Relaxed structures from a DFT study of HCl adsorbed on Si/Ti-terminated Ti5Si3(0001)

They can include metastable forms and reference structures, such as a clean host or a free molecule. Learned potentials proposed many of the starting structures, and made any amorphous part.

A slab (ClHSi36Ti54, net moment 1.6 μB), relaxed in rev-vdW-DF2 with the first 48 atoms held:
92
Lattice="12.894 0 0 -6.447 11.1665 0 0 0 25" pbc="T T F"
Si 6.447 0.807 6
Si 2.525 1.458 6
Si 10.369 1.458 6
Ti 0 1.858 6
Ti 4.838 2.793 6
Ti 8.056 2.793 6
Si 0 4.529 6
Si 3.922 5.18 6
Si 8.972 5.18 6
Ti 6.447 5.58 6
Ti -1.609 6.515 6
Ti 1.609 6.515 6
Si 6.447 8.251 6
Si -2.525 8.902 6
Si 2.525 8.902 6
Ti 0 9.303 6
Ti -4.838 10.237 6
Ti 4.838 10.237 6
Ti 4.298 0 7.276
Ti 8.596 0 7.276
Ti -2.149 3.722 7.276
Ti 2.149 3.722 7.276
Ti -4.298 7.444 7.276
Ti 4.298 7.444 7.276
Ti 1.609 0.929 8.552
Ti 11.285 0.929 8.552
Ti 6.447 1.864 8.552
Si 3.922 2.264 8.552
Si 8.972 2.264 8.552
Si 0 2.915 8.552
Ti 4.838 4.651 8.552
Ti 8.056 4.651 8.552
Ti 0 5.586 8.552
Si -2.525 5.987 8.552
Si 2.525 5.987 8.552
Si 6.447 6.637 8.552
Ti -1.609 8.373 8.552
Ti 1.609 8.373 8.552
Ti 6.447 9.308 8.552
Si -3.922 9.709 8.552
Si 3.922 9.709 8.552
Si 0 10.36 8.552
Ti 4.298 0 9.829
Ti 8.596 0 9.829
Ti -2.149 3.722 9.829
Ti 2.149 3.722 9.829
Ti -4.298 7.444 9.829
Ti 4.298 7.444 9.829
Si 6.45 0.775 11.088
Si 2.555 1.476 11.133
Si 10.338 1.476 11.088
Ti -0.002 1.823 11.072
Ti 4.872 2.813 11.075
Ti 8.03 2.811 11.08
Si 0.001 4.489 11.098
Si 3.895 5.199 11.087
Si 9.001 5.197 11.088
Ti 6.449 5.55 11.081
Ti -1.58 6.53 11.082
Ti 1.582 6.53 11.084
Si 6.447 8.216 11.089
Si -2.558 8.921 11.098
Si 2.554 8.918 11.094
Ti 0 9.271 11.084
Ti -4.87 10.255 11.076
Ti 4.862 10.251 11.071
Ti 4.317 0.005 12.534
Ti 8.596 0.003 12.538
Ti 2.165 3.733 12.538
Ti 10.735 3.726 12.536
Ti 4.302 7.441 12.538
Ti 8.595 7.435 12.537
Ti 11.292 0.929 13.45
Ti 6.458 1.841 13.468
Ti 4.828 4.67 13.465
Ti 8.073 4.66 13.467
Ti 0.004 5.58 13.467
Ti -1.613 8.379 13.469
Ti 1.629 8.383 13.472
Ti 6.453 9.313 13.453
Ti 1.652 0.947 13.59
Si 0.001 2.896 13.629
Si -3.937 9.719 13.64
Si 3.979 2.295 13.651
Si 8.944 2.283 13.675
Si -2.487 6.008 13.679
Si 2.494 6.012 13.686
Si 6.451 6.603 13.676
Si 3.957 9.727 13.66
Si 0.008 10.317 13.684
Cl 1.772 0.883 16.222
H 1.595 2.147 16.494

A slab (ClHSi36Ti54, net moment 1.9 μB), relaxed in rev-vdW-DF2 with the first 48 atoms held:
92
Lattice="12.894 0 0 -6.447 11.1665 0 0 0 25" pbc="T T F"
Si 6.447 0.807 6
Si 2.525 1.458 6
Si 10.369 1.458 6
Ti 0 1.858 6
Ti 4.838 2.793 6
Ti 8.056 2.793 6
Si 0 4.529 6
Si 3.922 5.18 6
Si 8.972 5.18 6
Ti 6.447 5.58 6
Ti -1.609 6.515 6
Ti 1.609 6.515 6
Si 6.447 8.251 6
Si -2.525 8.902 6
Si 2.525 8.902 6
Ti 0 9.303 6
Ti -4.838 10.237 6
Ti 4.838 10.237 6
Ti 4.298 0 7.276
Ti 8.596 0 7.276
Ti -2.149 3.722 7.276
Ti 2.149 3.722 7.276
Ti -4.298 7.444 7.276
Ti 4.298 7.444 7.276
Ti 1.609 0.929 8.552
Ti 11.285 0.929 8.552
Ti 6.447 1.864 8.552
Si 3.922 2.264 8.552
Si 8.972 2.264 8.552
Si 0 2.915 8.552
Ti 4.838 4.651 8.552
Ti 8.056 4.651 8.552
Ti 0 5.586 8.552
Si -2.525 5.987 8.552
Si 2.525 5.987 8.552
Si 6.447 6.637 8.552
Ti -1.609 8.373 8.552
Ti 1.609 8.373 8.552
Ti 6.447 9.308 8.552
Si -3.922 9.709 8.552
Si 3.922 9.709 8.552
Si 0 10.36 8.552
Ti 4.298 0 9.829
Ti 8.596 0 9.829
Ti -2.149 3.722 9.829
Ti 2.149 3.722 9.829
Ti -4.298 7.444 9.829
Ti 4.298 7.444 9.829
Si 6.447 0.77 11.098
Si 2.555 1.474 11.088
Si 10.342 1.477 11.088
Ti 0.002 1.827 11.082
Ti 4.865 2.812 11.082
Ti 8.029 2.809 11.083
Si 0 4.494 11.088
Si 3.887 5.201 11.098
Si 9.001 5.197 11.094
Ti 6.446 5.551 11.086
Ti -1.585 6.53 11.071
Ti 1.578 6.531 11.071
Si 6.45 8.22 11.086
Si -2.556 8.92 11.09
Si 2.556 8.919 11.133
Ti -0.001 9.267 11.078
Ti -4.864 10.255 11.079
Ti 4.872 10.258 11.074
Ti 4.292 0.005 12.537
Ti 8.608 0.013 12.534
Ti -2.144 3.721 12.538
Ti 2.146 3.71 12.536
Ti 8.592 7.448 12.538
Ti 4.319 7.453 12.538
Ti 1.626 0.939 13.467
Ti 11.27 0.95 13.469
Ti 6.451 1.856 13.469
Ti 4.833 4.658 13.468
Ti 8.076 4.663 13.472
Ti 0.004 5.593 13.45
Ti -1.603 8.376 13.454
Ti 6.459 9.291 13.464
Si 2.51 5.997 13.626
Ti 1.648 8.401 13.591
Si 3.977 9.743 13.649
Si 0.001 10.339 13.645
Si 3.96 2.287 13.68
Si 8.939 2.292 13.682
Si 0.002 2.881 13.678
Si -2.492 6.008 13.66
Si 6.454 6.596 13.69
Si -3.949 9.729 13.672
Cl 1.676 8.533 16.226
H 2.691 7.754 16.48

A slab (ClHSi36Ti54, net moment 1.9 μB), relaxed in rev-vdW-DF2 with the first 48 atoms held:
92
Lattice="12.894 0 0 -6.447 11.1665 0 0 0 25" pbc="T T F"
Si 6.447 0.807 6
Si 2.525 1.458 6
Si 10.369 1.458 6
Ti 0 1.858 6
Ti 4.838 2.793 6
Ti 8.056 2.793 6
Si 0 4.529 6
Si 3.922 5.18 6
Si 8.972 5.18 6
Ti 6.447 5.58 6
Ti -1.609 6.515 6
Ti 1.609 6.515 6
Si 6.447 8.251 6
Si -2.525 8.902 6
Si 2.525 8.902 6
Ti 0 9.303 6
Ti -4.838 10.237 6
Ti 4.838 10.237 6
Ti 4.298 0 7.276
Ti 8.596 0 7.276
Ti -2.149 3.722 7.276
Ti 2.149 3.722 7.276
Ti -4.298 7.444 7.276
Ti 4.298 7.444 7.276
Ti 1.609 0.929 8.552
Ti 11.285 0.929 8.552
Ti 6.447 1.864 8.552
Si 3.922 2.264 8.552
Si 8.972 2.264 8.552
Si 0 2.915 8.552
Ti 4.838 4.651 8.552
Ti 8.056 4.651 8.552
Ti 0 5.586 8.552
Si -2.525 5.987 8.552
Si 2.525 5.987 8.552
Si 6.447 6.637 8.552
Ti -1.609 8.373 8.552
Ti 1.609 8.373 8.552
Ti 6.447 9.308 8.552
Si -3.922 9.709 8.552
Si 3.922 9.709 8.552
Si 0 10.36 8.552
Ti 4.298 0 9.829
Ti 8.596 0 9.829
Ti -2.149 3.722 9.829
Ti 2.149 3.722 9.829
Ti -4.298 7.444 9.829
Ti 4.298 7.444 9.829
Si 6.447 0.772 11.088
Si 2.554 1.475 11.094
Si 10.334 1.479 11.098
Ti -0.001 1.828 11.085
Ti 4.861 2.808 11.071
Ti 8.025 2.809 11.071
Si 0.003 4.498 11.086
Si 3.891 5.198 11.09
Si 9.003 5.197 11.133
Ti 6.446 5.545 11.078
Ti -1.575 6.536 11.075
Ti 1.583 6.533 11.079
Si 6.447 8.214 11.098
Si -2.552 8.921 11.088
Si 2.554 8.919 11.088
Ti 0.002 9.271 11.082
Ti -4.865 10.254 11.083
Ti 4.865 10.256 11.082
Ti -2.129 3.732 12.538
Ti 2.146 3.726 12.538
Ti 4.292 7.45 12.537
Ti -4.286 7.457 12.534
Ti -2.144 11.165 12.538
Ti 2.145 11.154 12.536
Ti 1.628 0.94 13.472
Ti 11.281 0.935 13.468
Ti 6.451 1.87 13.45
Ti 4.845 4.654 13.454
Ti 0.012 5.568 13.464
Ti -1.625 8.395 13.469
Ti 1.627 8.383 13.467
Ti 6.45 9.302 13.468
Si 8.957 2.275 13.626
Ti 8.093 4.678 13.59
Si 6.448 6.618 13.644
Si 3.955 2.285 13.66
Si 0.007 2.875 13.689
Si -2.47 6.021 13.651
Si 2.498 6.007 13.673
Si -3.954 9.736 13.681
Si 3.959 9.731 13.679
Si 0.002 10.325 13.678
Cl 8.097 4.81 16.222
H 9.1 4.021 16.494

A slab (ClHSi36Ti54, net moment 1.6 μB), relaxed in rev-vdW-DF2 with the first 48 atoms held:
92
Lattice="12.894 0 0 -6.447 11.1665 0 0 0 25" pbc="T T F"
Si 6.447 0.807 6
Si 2.525 1.458 6
Si 10.369 1.458 6
Ti 0 1.858 6
Ti 4.838 2.793 6
Ti 8.056 2.793 6
Si 0 4.529 6
Si 3.922 5.18 6
Si 8.972 5.18 6
Ti 6.447 5.58 6
Ti -1.609 6.515 6
Ti 1.609 6.515 6
Si 6.447 8.251 6
Si -2.525 8.902 6
Si 2.525 8.902 6
Ti 0 9.303 6
Ti -4.838 10.237 6
Ti 4.838 10.237 6
Ti 4.298 0 7.276
Ti 8.596 0 7.276
Ti -2.149 3.722 7.276
Ti 2.149 3.722 7.276
Ti -4.298 7.444 7.276
Ti 4.298 7.444 7.276
Ti 1.609 0.929 8.552
Ti 11.285 0.929 8.552
Ti 6.447 1.864 8.552
Si 3.922 2.264 8.552
Si 8.972 2.264 8.552
Si 0 2.915 8.552
Ti 4.838 4.651 8.552
Ti 8.056 4.651 8.552
Ti 0 5.586 8.552
Si -2.525 5.987 8.552
Si 2.525 5.987 8.552
Si 6.447 6.637 8.552
Ti -1.609 8.373 8.552
Ti 1.609 8.373 8.552
Ti 6.447 9.308 8.552
Si -3.922 9.709 8.552
Si 3.922 9.709 8.552
Si 0 10.36 8.552
Ti 4.298 0 9.829
Ti 8.596 0 9.829
Ti -2.149 3.722 9.829
Ti 2.149 3.722 9.829
Ti -4.298 7.444 9.829
Ti 4.298 7.444 9.829
Si 6.45 0.776 11.086
Si 2.556 1.475 11.133
Si 10.338 1.476 11.09
Ti -0.001 1.823 11.078
Ti 4.872 2.813 11.074
Ti 8.03 2.811 11.079
Si 0 4.492 11.098
Si 3.895 5.199 11.089
Si 9.002 5.197 11.088
Ti 6.449 5.549 11.082
Ti -1.582 6.533 11.082
Ti 1.582 6.531 11.083
Si 6.447 8.216 11.088
Si -2.56 8.924 11.099
Si 2.554 8.919 11.094
Ti -0.001 9.272 11.085
Ti -4.869 10.254 11.071
Ti 4.862 10.252 11.071
Ti 4.318 0.009 12.538
Ti 8.593 0.004 12.538
Ti 2.161 3.735 12.534
Ti 10.739 3.727 12.537
Ti 4.303 7.443 12.538
Ti 8.592 7.432 12.536
Ti 11.291 0.931 13.453
Ti 6.459 1.847 13.464
Ti 4.823 4.672 13.469
Ti 8.073 4.66 13.467
Ti 0.004 5.579 13.469
Ti -1.613 8.379 13.468
Ti 1.628 8.384 13.471
Ti 6.451 9.314 13.45
Ti 1.648 0.956 13.591
Si 0.001 2.895 13.645
Si -3.937 9.719 13.625
Si 3.977 2.299 13.65
Si 8.945 2.284 13.673
Si -2.488 6.009 13.679
Si 2.493 6.014 13.681
Si 6.449 6.603 13.678
Si 3.955 9.729 13.66
Si 0.007 10.319 13.689
Cl 1.666 1.083 16.225
H 2.675 0.296 16.483

A slab (ClHSi36Ti54, net moment 2.9 μB), relaxed in rev-vdW-DF2 with the first 48 atoms held:
92
Lattice="12.894 0 0 -6.447 11.1665 0 0 0 25" pbc="T T F"
Si 6.447 0.807 6
Si 2.525 1.458 6
Si 10.369 1.458 6
Ti 0 1.858 6
Ti 4.838 2.793 6
Ti 8.056 2.793 6
Si 0 4.529 6
Si 3.922 5.18 6
Si 8.972 5.18 6
Ti 6.447 5.58 6
Ti -1.609 6.515 6
Ti 1.609 6.515 6
Si 6.447 8.251 6
Si -2.525 8.902 6
Si 2.525 8.902 6
Ti 0 9.303 6
Ti -4.838 10.237 6
Ti 4.838 10.237 6
Ti 4.298 0 7.276
Ti 8.596 0 7.276
Ti -2.149 3.722 7.276
Ti 2.149 3.722 7.276
Ti -4.298 7.444 7.276
Ti 4.298 7.444 7.276
Ti 1.609 0.929 8.552
Ti 11.285 0.929 8.552
Ti 6.447 1.864 8.552
Si 3.922 2.264 8.552
Si 8.972 2.264 8.552
Si 0 2.915 8.552
Ti 4.838 4.651 8.552
Ti 8.056 4.651 8.552
Ti 0 5.586 8.552
Si -2.525 5.987 8.552
Si 2.525 5.987 8.552
Si 6.447 6.637 8.552
Ti -1.609 8.373 8.552
Ti 1.609 8.373 8.552
Ti 6.447 9.308 8.552
Si -3.922 9.709 8.552
Si 3.922 9.709 8.552
Si 0 10.36 8.552
Ti 4.298 0 9.829
Ti 8.596 0 9.829
Ti -2.149 3.722 9.829
Ti 2.149 3.722 9.829
Ti -4.298 7.444 9.829
Ti 4.298 7.444 9.829
Ti 4.87 2.812 11.036
Ti 8.024 2.812 11.035
Ti 6.447 5.543 11.036
Si 6.447 0.776 11.12
Si 2.566 1.481 11.12
Si 10.327 1.482 11.12
Ti 0 1.828 11.08
Si 0 4.501 11.082
Si 3.894 5.196 11.121
Si 8.998 5.195 11.12
Ti -1.58 6.532 11.085
Ti 1.578 6.533 11.084
Si 6.447 8.204 11.119
Si -2.55 8.916 11.083
Si 2.549 8.916 11.082
Ti 0 9.267 11.085
Ti -4.864 10.253 11.079
Ti 4.864 10.253 11.081
Ti -2.121 3.754 12.537
Ti 2.12 3.752 12.537
Ti -4.258 7.451 12.537
Ti 4.258 7.454 12.537
Ti -2.136 11.127 12.537
Ti 2.136 11.125 12.537
Ti 1.594 0.919 13.474
Ti 11.299 0.92 13.475
Ti 6.447 1.932 13.517
Si 3.888 2.244 13.549
Si 9.006 2.244 13.545
Ti 4.896 4.617 13.516
Ti 7.995 4.614 13.515
Ti 0 5.567 13.473
Si 6.447 6.675 13.549
Ti -1.625 8.381 13.472
Ti 1.626 8.383 13.473
Ti 6.448 9.324 13.474
Si 0 2.876 13.694
Si -2.497 6.003 13.695
Si 2.497 6.002 13.692
Si -3.956 9.727 13.692
Si 3.957 9.728 13.695
Si 0 10.326 13.695
Cl 6.448 3.721 15.346
H 6.456 3.72 16.794
